Relaxed structures from a DFT study of Al substituting for Mo at the (114)[1-10] symmetric tilt grain boundary in C11b MoSi2

They can include metastable forms and reference structures, such as a clean host or a free molecule. Learned potentials proposed many of the starting structures, and made any amorphous part.

A slab (AlMo47Si96, net moment 0.3 μB), relaxed in r2SCAN with the first 24 atoms held:
144
Lattice="6.792 -5.9819 0 6.792 5.9819 0 0 0 35.92" pbc="T T F"
Si 2.052 0.13 16.226
Si 6.58 0.13 16.226
Si 11.108 0.13 16.226
Si 6.548 -2.53 16.537
Si 4.284 3.452 16.537
Si 8.812 3.452 16.537
Mo 6.553 -5.111 17.121
Mo 4.289 0.871 17.121
Mo 8.817 0.871 17.121
Si 4.532 -1.551 17.494
Si 9.06 -1.551 17.494
Si 6.796 4.431 17.494
Si 7.612 -3.339 18.455
Si 5.348 2.643 18.455
Si 9.876 2.643 18.455
Mo 2.321 -0.945 18.718
Mo 6.849 -0.945 18.718
Mo 11.377 -0.945 18.718
Si 2.659 1.523 19.21
Si 7.187 1.523 19.21
Si 11.715 1.523 19.21
Si 4.719 -1.729 19.872
Si 9.247 -1.729 19.872
Si 6.983 4.253 19.872
Al 8.894 -0.134 5.702
Si 8.549 -2.561 6.245
Si 4.089 -2.732 6.467
Si 6.823 3.264 6.485
Mo 6.573 0.902 6.862
Mo 11.127 0.89 6.869
Mo 2.058 0.97 6.877
Si 2.06 -1.521 7.187
Si 6.575 -1.6 7.288
Si 11.091 -1.6 7.269
Si 8.847 1.736 7.644
Si 4.292 1.783 7.618
Si 6.612 -4.219 7.65
Mo 4.325 -0.823 8.241
Mo 6.585 5.163 8.255
Mo 8.837 -0.813 8.352
Si 8.851 -3.338 8.714
Si 4.341 -3.393 8.793
Si 6.547 2.587 8.796
Si 11.092 0.048 9.233
Si 2.051 0.075 9.207
Si 6.599 0.05 9.23
Mo 6.569 -2.521 9.737
Mo 4.323 3.466 9.72
Mo 8.845 3.485 9.707
Si 6.586 -5.062 10.204
Si 4.312 0.925 10.197
Si 8.844 0.928 10.209
Si 8.842 -1.662 10.716
Si 4.316 -1.643 10.676
Si 6.582 4.337 10.682
Mo 2.054 1.772 11.223
Mo 6.575 1.771 11.23
Mo 11.111 1.767 11.232
Si 2.054 -0.785 11.693
Si 6.577 -0.788 11.706
Si 11.109 -0.79 11.706
Si 6.582 -3.363 12.183
Si 4.315 2.619 12.181
Si 8.845 2.623 12.172
Mo 4.314 0.061 12.678
Mo 8.844 0.061 12.688
Mo 13.372 0.059 12.68
Si 4.315 -2.509 13.206
Si 8.842 -2.511 13.212
Si 6.578 3.472 13.208
Si 2.051 0.906 13.671
Si 6.58 0.904 13.678
Si 11.106 0.905 13.678
Mo 2.054 -1.633 14.179
Mo 6.582 -1.636 14.184
Mo 11.11 -1.636 14.183
Si 6.581 -4.228 14.677
Si 4.317 1.754 14.676
Si 8.845 1.756 14.676
Si 4.311 -0.774 15.112
Si 8.839 -0.773 15.114
Si 6.576 5.208 15.113
Mo 4.326 -3.341 15.63
Mo 8.855 -3.343 15.631
Mo 6.59 2.64 15.631
Mo 7.044 -5.198 20.285
Mo 4.783 0.783 20.285
Mo 9.308 0.784 20.29
Si 6.972 -2.631 20.784
Si 9.235 3.349 20.781
Si 4.707 3.35 20.781
Si 2.489 -0.046 21.231
Si 7.018 -0.049 21.235
Si 11.542 -0.047 21.235
Mo 4.736 -3.475 21.741
Mo 9.267 -3.471 21.736
Mo 7.004 2.507 21.736
Si 4.746 -0.901 22.273
Si 9.273 -0.905 22.28
Si 7.009 5.08 22.27
Si 7.006 -4.33 22.711
Si 9.267 1.647 22.717
Si 4.738 1.651 22.711
Mo 2.487 -1.773 23.213
Mo 7.019 -1.766 23.218
Mo 11.536 -1.765 23.215
Si 2.482 0.788 23.727
Si 7 0.789 23.735
Si 11.542 0.789 23.739
Si 4.753 -2.623 24.198
Si 9.275 -2.618 24.217
Si 7.009 3.359 24.191
Mo 0.225 -0.057 24.681
Mo 4.744 -0.059 24.686
Mo 9.273 -0.06 24.741
Si 7.019 -3.469 25.226
Si 4.745 2.508 25.222
Si 9.271 2.526 25.223
Si 2.492 -0.897 25.707
Si 7.009 -0.9 25.722
Si 11.534 -0.912 25.698
Mo 2.489 1.646 26.175
Mo 11.549 1.642 26.194
Mo 6.99 1.66 26.164
Si 4.735 -1.769 26.682
Si 7.019 4.219 26.656
Si 9.281 -1.798 26.756
Si 7.042 -5.216 27.125
Si 4.772 0.769 27.14
Si 9.288 0.852 27.091
Mo 7.004 -2.648 27.636
Mo 4.76 3.343 27.649
Mo 9.265 3.35 27.613
Si 6.964 -0.119 28.222
Si 11.629 -0.089 28.19
Si 2.486 -0.07 28.263
Si 9.218 -3.452 28.599
Si 7.023 2.596 28.619
Si 4.669 -3.427 28.672
Mo 4.727 -0.9 29.031
Mo 7.039 5.099 29.014
Si 6.841 -4.462 29.438
Si 8.867 1.081 29.4
Si 4.453 1.494 29.457
